Relaxed surfaces of ZnGeF6 (Fm-3m)

Miller indices refer to the conventional cell with roughly a = 7.6 Å. A slab's termination, or an adsorbate's site, needn't be the most stable one. Unless it was free, the lattice is the bulk crystal's, which may come from another functional.

A (100) slab (12 F, 2 Ge and 2 Zn atoms), relaxed in r2SCAN with the first 2 atoms held:
16
Lattice="5.3806 0 0 0 5.3806 0 0 0 21.3371" pbc="T T F"
F 0 0 10.562
F 2.69 2.69 10.775
F 0 0 6.99
Ge 0 0 8.709
F 1.29 1.29 8.769
F 4.091 1.29 8.769
F 1.29 4.091 8.769
F 4.091 4.091 8.769
Zn 2.69 2.69 8.865
Zn 0 0 12.472
F 1.4 1.4 12.568
F 3.98 1.4 12.568
Ge 2.69 2.69 12.628
F 1.4 3.98 12.568
F 3.98 3.98 12.568
F 2.69 2.69 14.347

A (100) slab with H2O added as an adsorbate (12 F, 2 Ge, 2 H, 1 O and 2 Zn atoms), relaxed in r2SCAN with the first 9 atoms held:
19
Lattice="5.3806 0 0 0 5.3806 0 0 0 21.3371" pbc="T T F"
F 0 0 5.74
Ge 0 0 7.459
F 1.29 1.29 7.519
F 4.091 1.29 7.519
F 1.29 4.091 7.519
F 4.091 4.091 7.519
Zn 2.69 2.69 7.615
F 0 0 9.312
F 2.69 2.69 9.525
F 1.035 1.711 11.097
F 1.547 4.212 11.189
Zn 5.226 0.024 11.276
Ge 2.527 2.706 11.329
F 3.569 1.218 11.417
F 4.02 3.74 11.487
F 2.244 2.658 13.076
O 0.395 0.164 13.254
H 0.947 0.961 13.338
H 0.987 4.8 13.435

A (100) slab (12 F, 2 Ge and 2 Zn atoms), relaxed in r2SCAN with the first 9 atoms held:
16
Lattice="5.3806 0 0 0 5.3806 0 0 0 21.3371" pbc="T T F"
F 0 0 5.74
Ge 0 0 7.459
F 1.29 1.29 7.519
F 4.091 1.29 7.519
F 1.29 4.091 7.519
F 4.091 4.091 7.519
Zn 2.69 2.69 7.615
F 0 0 9.312
F 2.69 2.69 9.525
Zn 0.001 0.003 11.222
F 3.836 1.262 11.314
F 1.262 1.546 11.314
F 4.12 3.837 11.312
F 1.546 4.121 11.313
Ge 2.691 2.692 11.373
F 2.691 2.691 13.091
